Relaxed structures from a DFT study of the reaction Hf(NMe2)4 → Hf(NMe2)3* + NMe2* (dissociative adsorption) on bare Pt(111)

They can include metastable forms and reference structures, such as a clean host or a free molecule. Learned potentials proposed many of the starting structures, and made any amorphous part.

A slab (C8H24HfN4Pt64), relaxed in r2SCAN+rVV10 with the first 32 atoms held:
101
Lattice="11.1024 0 0 -5.5512 9.615 0 0 0 25" pbc="T T F"
Pt 0 1.603 6
Pt 2.776 1.603 6
Pt 5.551 1.603 6
Pt 8.327 1.603 6
Pt -1.388 4.006 6
Pt 1.388 4.006 6
Pt 4.163 4.006 6
Pt 6.939 4.006 6
Pt -2.776 6.41 6
Pt 0 6.41 6
Pt 2.776 6.41 6
Pt 5.551 6.41 6
Pt -4.163 8.814 6
Pt -1.388 8.814 6
Pt 1.388 8.814 6
Pt 4.163 8.814 6
Pt 1.388 0.801 8.266
Pt 4.163 0.801 8.266
Pt 6.939 0.801 8.266
Pt 9.715 0.801 8.266
Pt 0 3.205 8.266
Pt 2.776 3.205 8.266
Pt 5.551 3.205 8.266
Pt 8.327 3.205 8.266
Pt -1.388 5.609 8.266
Pt 1.388 5.609 8.266
Pt 4.163 5.609 8.266
Pt 6.939 5.609 8.266
Pt -2.776 8.012 8.266
Pt 0 8.012 8.266
Pt 2.776 8.012 8.266
Pt 5.551 8.012 8.266
Pt 0 0.006 10.495
Pt 2.778 0.001 10.503
Pt 8.333 0.015 10.503
Pt 1.394 2.407 10.498
Pt 2.776 4.805 10.492
Pt 5.567 4.806 10.502
Pt -4.16 7.209 10.495
Pt -1.38 7.216 10.496
Pt 1.387 7.212 10.49
Pt 4.163 7.212 10.503
Pt 5.56 0.03 10.554
Pt -1.396 2.425 10.552
Pt 4.194 2.397 10.554
Pt 6.932 2.399 10.569
Pt -2.763 4.79 10.553
Pt -0.028 4.792 10.557
Pt 0.014 1.581 12.772
Pt 2.769 1.604 12.777
Pt 8.349 1.581 12.847
Pt 1.412 4.014 12.783
Pt 4.161 4.044 12.774
Pt 6.93 4.038 12.85
Pt -2.784 6.435 12.769
Pt 0.018 6.427 12.783
Pt 2.783 6.414 12.796
Pt 5.555 6.418 12.785
Pt -4.163 8.815 12.792
Pt -1.391 8.808 12.778
Pt 1.416 8.79 12.772
Pt 4.173 8.812 12.784
Pt 5.56 1.605 13
Pt -1.376 4.015 13.001
N 5.613 1.648 15.09
N -1.437 3.976 15.089
H 6.68 5.841 15.216
H 3.034 9.388 15.204
H 3.507 1.867 15.294
H -0.247 2.233 15.299
Hf 7.639 2.81 15.262
H 4.427 3.394 15.293
H 0.668 3.763 15.298
H -2.235 5.934 15.253
H 0.853 9.302 15.256
H -0.471 5.843 15.418
H -0.91 9.399 15.417
C 4.439 2.353 15.624
C -0.262 3.275 15.627
C 5.588 0.29 15.654
C -1.417 5.333 15.653
C 8.877 0.064 16.217
C 6.401 5.55 16.232
H 5.31 5.673 16.314
H 4.418 9.555 16.285
N 8.489 1.43 16.508
N 6.794 4.183 16.518
H 5.694 0.36 16.745
H 4.474 2.322 16.719
H -0.299 3.309 16.722
H -1.527 5.264 16.744
H 6.869 6.258 16.934
H 2.866 8.97 16.924
C 8.928 1.79 17.844
C 6.36 3.819 17.854
H 9.995 1.563 17.977
H 6.5 2.753 18.048
H 8.79 2.856 18.041
H 5.293 4.045 17.992
H 8.381 1.228 18.617
H 6.91 4.378 18.627

A slab (C8H24HfN4Pt64), relaxed in r2SCAN+rVV10 with the first 32 atoms held:
101
Lattice="11.1024 0 0 -5.5512 9.615 0 0 0 25" pbc="T T F"
Pt 0 1.603 6
Pt 2.776 1.603 6
Pt 5.551 1.603 6
Pt 8.327 1.603 6
Pt -1.388 4.006 6
Pt 1.388 4.006 6
Pt 4.163 4.006 6
Pt 6.939 4.006 6
Pt -2.776 6.41 6
Pt 0 6.41 6
Pt 2.776 6.41 6
Pt 5.551 6.41 6
Pt -4.163 8.814 6
Pt -1.388 8.814 6
Pt 1.388 8.814 6
Pt 4.163 8.814 6
Pt 1.388 0.801 8.266
Pt 4.163 0.801 8.266
Pt 6.939 0.801 8.266
Pt 9.715 0.801 8.266
Pt 0 3.205 8.266
Pt 2.776 3.205 8.266
Pt 5.551 3.205 8.266
Pt 8.327 3.205 8.266
Pt -1.388 5.609 8.266
Pt 1.388 5.609 8.266
Pt 4.163 5.609 8.266
Pt 6.939 5.609 8.266
Pt -2.776 8.012 8.266
Pt 0 8.012 8.266
Pt 2.776 8.012 8.266
Pt 5.551 8.012 8.266
Pt -0.001 0.012 10.49
Pt 2.777 0.004 10.495
Pt 5.555 0.012 10.489
Pt 8.329 0.054 10.523
Pt 1.38 2.405 10.491
Pt 4.174 2.404 10.491
Pt -0.042 4.783 10.524
Pt 2.777 4.813 10.473
Pt 5.595 4.783 10.523
Pt -4.155 7.206 10.49
Pt -1.393 7.206 10.49
Pt 1.393 7.211 10.47
Pt 4.16 7.211 10.47
Pt 6.973 2.422 10.662
Pt 9.683 2.422 10.667
Pt 8.328 4.772 10.668
Pt 1.433 4.016 12.744
Pt 4.127 4.016 12.743
Pt 0.03 6.448 12.735
Pt 5.53 6.447 12.734
Pt 1.377 8.784 12.732
Pt 4.184 8.783 12.734
Pt 0.048 1.585 12.792
Pt 2.78 1.602 12.786
Pt 5.515 1.585 12.789
Pt 2.779 6.414 12.791
Pt -2.772 6.468 12.792
Pt -4.152 8.824 12.784
Pt -1.39 8.824 12.784
Pt 8.334 1.52 13.08
Pt -1.296 4.067 13.062
Pt 6.857 4.066 13.062
N 8.331 1.046 15.23
N -0.939 4.272 15.184
N 6.494 4.27 15.185
H 5.504 6.14 15.155
H 0.014 6.162 15.171
H 1.618 8.892 15.21
H 3.983 8.919 15.178
H 6.229 0.761 15.317
H 10.438 0.806 15.349
H 0.282 2.541 15.333
H 5.311 2.513 15.341
Hf 8.329 3.182 15.335
H 4.394 4.011 15.332
H 1.164 4.06 15.341
H -1.737 6.233 15.36
H 7.253 6.247 15.361
C -0.85 5.664 15.641
C 6.374 5.662 15.635
C 7.149 0.285 15.654
C 9.523 0.299 15.653
C 5.32 3.543 15.696
C 0.247 3.568 15.695
H 7.137 0.183 16.745
H 9.517 0.162 16.74
H -0.71 5.683 16.728
H 6.223 5.683 16.72
H 0.225 3.581 16.793
H 5.336 3.564 16.793
N 8.326 3.163 17.416
H -2.802 5.282 17.385
H 8.359 1.134 17.981
C 8.304 4.449 18.089
C 8.334 2.127 18.422
H -1.922 4.579 18.743
H 7.411 4.557 18.726
H 7.441 2.184 19.065
H 9.208 2.219 19.086

A slab (C8H24HfN4Pt64), relaxed in r2SCAN+rVV10 with the first 32 atoms held:
101
Lattice="11.1024 0 0 -5.5512 9.615 0 0 0 25" pbc="T T F"
Pt 0 1.602 6
Pt 2.776 1.602 6
Pt 5.551 1.602 6
Pt 8.327 1.602 6
Pt -1.388 4.006 6
Pt 1.388 4.006 6
Pt 4.163 4.006 6
Pt 6.939 4.006 6
Pt -2.776 6.41 6
Pt 0 6.41 6
Pt 2.776 6.41 6
Pt 5.551 6.41 6
Pt -4.163 8.814 6
Pt -1.388 8.814 6
Pt 1.388 8.814 6
Pt 4.163 8.814 6
Pt 1.388 0.801 8.266
Pt 4.163 0.801 8.266
Pt 6.939 0.801 8.266
Pt 9.715 0.801 8.266
Pt 0 3.205 8.266
Pt 2.776 3.205 8.266
Pt 5.551 3.205 8.266
Pt 8.327 3.205 8.266
Pt -1.388 5.609 8.266
Pt 1.388 5.609 8.266
Pt 4.163 5.609 8.266
Pt 6.939 5.609 8.266
Pt -2.776 8.012 8.266
Pt 0 8.012 8.266
Pt 2.776 8.012 8.266
Pt 5.551 8.012 8.266
Pt 0.002 -0.001 10.49
Pt 2.769 0.004 10.496
Pt 8.328 0 10.502
Pt -1.394 2.418 10.503
Pt 4.162 2.404 10.502
Pt 6.939 2.408 10.494
Pt 5.546 4.81 10.497
Pt 1.372 7.209 10.502
Pt 4.164 7.208 10.491
Pt -0.003 9.612 10.494
Pt 1.38 2.433 10.553
Pt -2.766 4.827 10.552
Pt 0.008 4.802 10.569
Pt 2.747 4.801 10.553
Pt -4.135 7.195 10.557
Pt -1.399 7.193 10.553
Pt -0.026 1.578 12.771
Pt 2.78 1.594 12.777
Pt 5.552 1.601 12.791
Pt 8.319 1.599 12.783
Pt -1.408 3.984 12.849
Pt 4.172 4.005 12.775
Pt 6.927 3.983 12.771
Pt 0.011 6.439 12.85
Pt 2.78 6.446 12.774
Pt 5.529 6.415 12.781
Pt -4.179 8.829 12.783
Pt -1.378 8.836 12.769
Pt 1.386 8.819 12.784
Pt 4.158 8.816 12.795
Pt 1.381 4.007 12.998
Pt -2.786 6.417 12.999
N 1.33 4.047 15.088
N -2.723 6.372 15.088
H 9.444 2.181 15.208
H 0.248 8.251 15.216
H 0.531 2.089 15.257
H 3.436 4.258 15.293
H 7.191 4.627 15.286
Hf -0.694 5.21 15.263
H 2.523 5.788 15.287
H 6.275 6.156 15.305
H -1.93 8.332 15.26
H 2.296 2.179 15.41
H -3.694 8.236 15.418
C 2.507 4.748 15.621
C 7.207 5.665 15.625
C 1.352 2.689 15.652
C -2.748 7.728 15.655
C 9.162 2.47 16.224
C 0.541 7.956 16.227
H 8.071 2.35 16.301
H 1.633 8.08 16.295
N -1.543 3.834 16.515
N 0.154 6.588 16.512
H 1.25 2.758 16.743
H 2.471 4.721 16.716
H 7.25 5.687 16.72
H -2.643 7.656 16.746
H 9.625 1.758 16.925
H 0.081 8.66 16.938
C 0.596 6.221 17.846
C -1.973 4.194 17.854
H 8.063 3.967 17.994
H 0.462 5.155 18.038
H 1.663 6.452 17.978
H -1.833 5.258 18.052
H -1.422 3.631 18.623
H 0.048 6.777 18.622

A slab (C8H24HfN4Pt64), relaxed in r2SCAN+rVV10 with the first 32 atoms held:
101
Lattice="11.1024 0 0 -5.5512 9.615 0 0 0 25" pbc="T T F"
Pt 0 1.603 6
Pt 2.776 1.603 6
Pt 5.551 1.603 6
Pt 8.327 1.603 6
Pt -1.388 4.006 6
Pt 1.388 4.006 6
Pt 4.163 4.006 6
Pt 6.939 4.006 6
Pt -2.776 6.41 6
Pt 0 6.41 6
Pt 2.776 6.41 6
Pt 5.551 6.41 6
Pt -4.163 8.814 6
Pt -1.388 8.814 6
Pt 1.388 8.814 6
Pt 4.163 8.814 6
Pt 1.388 0.801 8.266
Pt 4.163 0.801 8.266
Pt 6.939 0.801 8.266
Pt 9.715 0.801 8.266
Pt 0 3.205 8.266
Pt 2.776 3.205 8.266
Pt 5.551 3.205 8.266
Pt 8.327 3.205 8.266
Pt -1.388 5.609 8.266
Pt 1.388 5.609 8.266
Pt 4.163 5.609 8.266
Pt 6.939 5.609 8.266
Pt -2.776 8.012 8.266
Pt 0 8.012 8.266
Pt 2.776 8.012 8.266
Pt 5.551 8.012 8.266
Pt 0 0.015 10.498
Pt 2.783 0.021 10.507
Pt 5.551 0.025 10.516
Pt -1.39 2.439 10.504
Pt 1.396 2.435 10.491
Pt 6.927 2.432 10.517
Pt 2.815 4.814 10.55
Pt 8.301 4.833 10.514
Pt 1.396 7.201 10.492
Pt 4.176 7.201 10.508
Pt 6.92 7.227 10.49
Pt -1.377 7.258 10.5
Pt 2.777 9.611 10.472
Pt 4.168 2.441 10.555
Pt -0.056 4.816 10.572
Pt 5.571 4.771 10.74
Pt 8.324 1.565 12.687
Pt -2.767 6.576 12.721
Pt 2.744 1.637 12.786
Pt 5.583 1.627 12.832
Pt -0.001 1.651 12.753
Pt 1.381 4.066 12.762
Pt 0.027 6.513 12.808
Pt 2.781 6.482 12.802
Pt 1.39 8.843 12.787
Pt -4.169 8.888 12.804
Pt 4.174 8.858 12.795
Pt -1.364 4.125 12.901
Pt 5.554 6.532 12.855
Pt -1.382 8.902 12.872
Pt 7.003 4.119 12.98
Pt 4.193 4.093 13.09
N 8.455 4.049 14.55
H 8.485 1.931 14.802
H -2.704 6.152 14.907
Hf 4.039 1.813 15.112
N 3.958 4.001 15.23
H 1.855 4.261 15.23
H 1.098 9.29 15.204
H 0.982 2.328 15.435
C 8.533 2.855 15.399
C -2.546 5.21 15.45
H 2.778 5.743 15.498
H 0.476 0.648 15.579
H 6.02 4.085 15.623
H 5.227 5.667 15.575
C 2.744 4.669 15.719
C 5.113 4.623 15.893
H -1.548 5.234 15.9
H -1.625 2.858 15.953
C 1.089 1.433 16.054
H 7.692 2.841 16.101
C 6.544 0.057 16.226
N 2.474 1.025 16.167
H 7.806 5.132 16.244
N 5.537 1.088 16.28
H -3.552 8.605 16.426
H 7.529 0.426 16.55
H 2.664 4.526 16.805
H 0.73 8.826 16.881
C -2.983 9.405 16.925
H 0.659 1.643 17.046
H 4.973 4.596 16.981
H -1.946 9.077 17.009
C 5.396 1.627 17.621
H 4.558 2.336 17.679
H 6.3 2.163 17.949
H -3.399 9.523 17.937
H 5.189 0.837 18.358

A slab (C8H24HfN4Pt64), relaxed in r2SCAN+rVV10 with the first 32 atoms held:
101
Lattice="11.1024 0 0 -5.5512 9.615 0 0 0 25" pbc="T T F"
Pt 0 1.603 6
Pt 2.776 1.603 6
Pt 5.551 1.603 6
Pt 8.327 1.603 6
Pt -1.388 4.006 6
Pt 1.388 4.006 6
Pt 4.163 4.006 6
Pt 6.939 4.006 6
Pt -2.776 6.41 6
Pt 0 6.41 6
Pt 2.776 6.41 6
Pt 5.551 6.41 6
Pt -4.163 8.814 6
Pt -1.388 8.814 6
Pt 1.388 8.814 6
Pt 4.163 8.814 6
Pt 1.388 0.801 8.266
Pt 4.163 0.801 8.266
Pt 6.939 0.801 8.266
Pt 9.715 0.801 8.266
Pt 0 3.205 8.266
Pt 2.776 3.205 8.266
Pt 5.551 3.205 8.266
Pt 8.327 3.205 8.266
Pt -1.388 5.609 8.266
Pt 1.388 5.609 8.266
Pt 4.163 5.609 8.266
Pt 6.939 5.609 8.266
Pt -2.776 8.012 8.266
Pt 0 8.012 8.266
Pt 2.776 8.012 8.266
Pt 5.551 8.012 8.266
Pt -1.365 2.413 10.489
Pt 1.401 2.397 10.498
Pt 4.194 2.389 10.504
Pt 6.972 2.413 10.513
Pt -0.014 4.802 10.508
Pt 2.773 4.809 10.473
Pt 5.583 4.806 10.519
Pt -1.401 7.175 10.55
Pt 1.376 7.209 10.491
Pt 4.187 7.198 10.516
Pt -5.536 9.598 10.507
Pt -2.754 9.591 10.492
Pt 2.81 9.582 10.498
Pt 5.584 0.044 10.572
Pt -4.132 7.187 10.558
Pt 8.286 4.808 10.739
Pt 8.464 1.513 12.718
Pt 4.135 4.031 12.689
Pt 0.066 1.571 12.803
Pt 2.816 1.58 12.754
Pt 1.424 3.977 12.794
Pt 0.063 6.37 12.799
Pt 2.803 6.396 12.788
Pt 5.56 6.374 12.838
Pt 1.46 8.74 12.804
Pt -4.12 8.823 12.791
Pt -1.336 8.79 12.765
Pt 5.639 1.524 12.899
Pt -1.28 3.942 12.854
Pt 4.234 8.766 12.863
Pt 7.006 3.893 12.98
Pt -2.707 6.337 13.09
N 6.219 2.669 14.549
H 4.373 3.707 14.805
H 8.067 1.662 14.906
Hf 6.532 7.589 15.114
H 3.371 6.426 15.223
N -2.641 6.564 15.234
H -1.364 8.256 15.237
H 2.969 0.362 15.432
C 7.17 1.993 15.448
C 5.15 3.203 15.4
H -0.54 6.714 15.491
H 1.764 1.64 15.553
H -1.821 4.635 15.566
H 7.514 4.729 15.618
C -1.453 7.28 15.72
H 6.69 1.113 15.889
C -2.672 5.248 15.888
C 2.136 0.723 16.041
H 4.679 2.385 15.957
H 5.563 3.938 16.1
H 7.475 2.674 16.249
C 3.758 6.318 16.243
N -4.462 9.345 16.16
N 5.156 6.665 16.294
H -0.43 1.169 16.39
H 3.58 5.279 16.561
H -1.532 7.414 16.807
C -0.032 0.278 16.902
H 3.162 6.966 16.906
H 2.527 1.004 17.033
H -2.625 5.379 16.977
H 4.711 9.164 16.984
C 5.696 6.514 17.634
H 6.733 6.876 17.689
H 0.268 0.586 17.915
H 5.699 5.464 17.963
H 5.121 7.094 18.372

A slab (C8H24HfN4Pt64), relaxed in r2SCAN+rVV10 with the first 32 atoms held:
101
Lattice="11.1024 0 0 -5.5512 9.615 0 0 0 25" pbc="T T F"
Pt 0 1.603 6
Pt 2.776 1.603 6
Pt 5.551 1.603 6
Pt 8.327 1.603 6
Pt -1.388 4.006 6
Pt 1.388 4.006 6
Pt 4.163 4.006 6
Pt 6.939 4.006 6
Pt -2.776 6.41 6
Pt 0 6.41 6
Pt 2.776 6.41 6
Pt 5.551 6.41 6
Pt -4.163 8.814 6
Pt -1.388 8.814 6
Pt 1.388 8.814 6
Pt 4.163 8.814 6
Pt 1.388 0.801 8.266
Pt 4.163 0.801 8.266
Pt 6.939 0.801 8.266
Pt 9.715 0.801 8.266
Pt 0 3.205 8.266
Pt 2.776 3.205 8.266
Pt 5.551 3.205 8.266
Pt 8.327 3.205 8.266
Pt -1.388 5.609 8.266
Pt 1.388 5.609 8.266
Pt 4.163 5.609 8.266
Pt 6.939 5.609 8.266
Pt -2.776 8.012 8.266
Pt 0 8.012 8.266
Pt 2.776 8.012 8.266
Pt 5.551 8.012 8.266
Pt 2.767 0.025 10.499
Pt 5.547 0.024 10.491
Pt 11.085 0.011 10.491
Pt -1.391 2.424 10.511
Pt 1.386 2.427 10.495
Pt 4.153 2.441 10.504
Pt 6.922 2.439 10.524
Pt 8.31 4.818 10.531
Pt -1.385 7.241 10.477
Pt 1.406 7.185 10.544
Pt 6.908 7.234 10.482
Pt 2.767 9.608 10.473
Pt -0.063 4.798 10.588
Pt 2.781 4.829 10.57
Pt 5.602 4.799 10.63
Pt 4.143 7.179 10.567
Pt 8.301 1.557 12.687
Pt -2.793 6.549 12.709
Pt -0.003 1.631 12.781
Pt 5.519 1.649 12.789
Pt 2.766 1.656 12.793
Pt 1.365 4.016 12.791
Pt -0.042 6.492 12.786
Pt -4.18 8.887 12.783
Pt -1.409 8.89 12.798
Pt 1.337 8.864 12.769
Pt 4.163 8.857 12.781
Pt 4.156 4.028 12.875
Pt -1.403 4.069 12.92
Pt 5.556 6.507 12.867
Pt 6.926 4.115 13.047
Pt 2.708 6.46 13.025
N 8.4 3.988 14.56
H 8.291 1.866 14.796
H -2.538 6.075 14.932
Hf 4.566 5.544 15.178
N 2.594 6.465 15.172
H -4.105 7.816 15.162
H 3.026 2.893 15.292
H 1.509 4.649 15.327
H 1.562 8.31 15.339
C 8.383 2.784 15.4
H 0.516 6.114 15.393
H 3.336 8.435 15.392
C -2.588 5.129 15.481
C 1.475 5.675 15.703
C 2.482 7.832 15.706
H 4.245 1.852 16.014
H 9.314 2.722 15.975
H 7.525 2.832 16.078
H -1.674 5.018 16.076
H 7.644 5.155 16.148
C 3.646 2.759 16.184
C -4.519 7.871 16.172
H -4.923 8.885 16.306
N 4.492 3.917 16.424
N 5.559 6.868 16.363
H 1.532 5.666 16.8
H 2.442 7.789 16.801
H -3.695 7.745 16.893
H 2.981 2.573 17.041
H 5.818 2.765 17.589
C 5.262 3.713 17.635
C 4.993 6.976 17.7
H 5.982 4.518 17.791
H 4.173 6.263 17.848
H 4.598 7.986 17.88
H 4.614 3.655 18.524
H 5.745 6.773 18.476

A slab (C8H24HfN4Pt64), relaxed in r2SCAN+rVV10 with the first 32 atoms held:
101
Lattice="11.1024 0 0 -5.5512 9.615 0 0 0 25" pbc="T T F"
Pt 0 1.602 6
Pt 2.776 1.602 6
Pt 5.551 1.602 6
Pt 8.327 1.602 6
Pt -1.388 4.006 6
Pt 1.388 4.006 6
Pt 4.163 4.006 6
Pt 6.939 4.006 6
Pt -2.776 6.41 6
Pt 0 6.41 6
Pt 2.776 6.41 6
Pt 5.551 6.41 6
Pt -4.163 8.814 6
Pt -1.388 8.814 6
Pt 1.388 8.814 6
Pt 4.163 8.814 6
Pt 1.388 0.801 8.266
Pt 4.163 0.801 8.266
Pt 6.939 0.801 8.266
Pt 9.715 0.801 8.266
Pt 0 3.205 8.266
Pt 2.776 3.205 8.266
Pt 5.551 3.205 8.266
Pt 8.327 3.205 8.266
Pt -1.388 5.609 8.266
Pt 1.388 5.609 8.266
Pt 4.163 5.609 8.266
Pt 6.939 5.609 8.266
Pt -2.776 8.012 8.266
Pt 0 8.012 8.266
Pt 2.776 8.012 8.266
Pt 5.551 8.012 8.266
Pt -1.353 2.422 10.488
Pt 1.405 2.412 10.491
Pt 4.183 2.397 10.511
Pt 6.959 2.416 10.533
Pt 2.775 4.819 10.472
Pt 5.591 4.804 10.523
Pt -4.13 7.206 10.497
Pt 1.356 7.207 10.544
Pt 4.181 7.207 10.489
Pt -5.526 9.611 10.501
Pt -2.754 9.606 10.495
Pt 2.798 9.603 10.478
Pt 5.574 0.06 10.587
Pt -0.019 4.839 10.566
Pt 8.295 4.771 10.632
Pt -1.369 7.199 10.565
Pt 8.461 1.554 12.713
Pt 4.14 4.05 12.688
Pt 0.071 1.583 12.79
Pt 2.803 1.593 12.78
Pt 1.428 3.985 12.773
Pt 2.842 6.428 12.771
Pt 5.601 6.417 12.773
Pt -4.114 8.803 12.798
Pt -1.369 8.831 12.79
Pt 1.477 8.808 12.783
Pt 4.238 8.8 12.797
Pt 5.618 1.587 12.914
Pt -1.303 3.963 12.884
Pt -2.758 6.42 12.853
Pt 0.073 6.436 13.018
Pt 7.05 3.969 13.061
N 6.202 2.733 14.56
H 4.44 3.912 14.819
H 7.969 1.598 14.929
H 0.25 2.92 15.242
Hf -1.697 5.281 15.181
H 6.209 6.335 15.198
N 0.125 6.489 15.163
H 1.453 4.847 15.34
H 0.887 8.457 15.309
C 5.161 3.326 15.41
H 2.23 6.437 15.416
H -0.884 8.342 15.363
C 7.129 2.046 15.474
C 1.339 5.866 15.713
C 0.044 7.861 15.685
H 4.615 2.531 15.93
H 6.587 1.253 16.002
H -4.456 7.87 15.952
H 5.63 3.995 16.14
C 6.667 6.778 16.089
H -0.643 1.775 16.24
C -0.2 2.783 16.231
H 7.525 2.765 16.194
N -3.088 6.287 16.267
N -1.2 3.8 16.509
H 1.269 5.847 16.808
H 0.091 7.837 16.781
H 0.606 2.8 16.981
H 6.042 6.535 16.962
C -2.511 6.801 17.499
H -2.455 7.899 17.493
H -1.494 6.416 17.656
C -1.76 3.579 17.828
H 8.981 2.544 17.931
H 8.502 4.246 18.019
H -3.102 6.5 18.376
H -1.009 3.729 18.618
